Relaxed surfaces of TiCoSb (F-43m)

Miller indices refer to the conventional cell with roughly a = 5.9 Å. A slab's termination, or an adsorbate's site, needn't be the most stable one. Unless it was free, the lattice is the bulk crystal's, which may come from another functional.

A (100) slab with O added as an adsorbate (Co12OSb12Ti12), relaxed in r2SCAN with the first 22 atoms held:
37
Lattice="5.853 5.853 0 -5.853 5.853 0 0 0 23.4795" pbc="T T F"
Co -4.39 4.39 6.431
Co 1.463 4.39 6.431
Sb -0.133 2.796 7.453
Sb -2.793 5.984 7.453
Sb 3.06 5.984 7.453
Sb -0.133 8.649 7.453
Ti 2.807 3.044 7.652
Ti -5.733 5.736 7.652
Ti 0.12 5.736 7.652
Ti 2.807 8.897 7.652
Co 1.463 1.463 9.045
Co -1.463 4.39 9.049
Co 4.39 4.39 9.049
Co 1.463 7.316 9.045
Sb -2.918 2.926 10.49
Ti 0.011 2.926 10.49
Ti -2.937 5.853 10.49
Sb -0.008 5.853 10.49
Ti 2.916 5.853 10.49
Sb 5.845 5.853 10.49
Sb -2.918 8.779 10.49
Ti 0.011 8.779 10.49
Co 1.454 4.398 11.91
Co -1.455 7.308 11.908
Co 4.344 7.337 11.951
Co 1.486 10.196 11.954
Ti 0.097 5.948 13.34
Ti 2.805 8.661 13.348
Ti 2.873 2.876 13.369
Sb -0.059 3.016 13.438
Sb -2.835 5.796 13.438
Sb 2.997 5.734 13.496
Sb -0.122 8.848 13.496
Ti -0.042 11.662 13.575
Co 1.516 1.517 14.619
Co 1.41 7.263 14.583
O -5.607 6.094 15.249
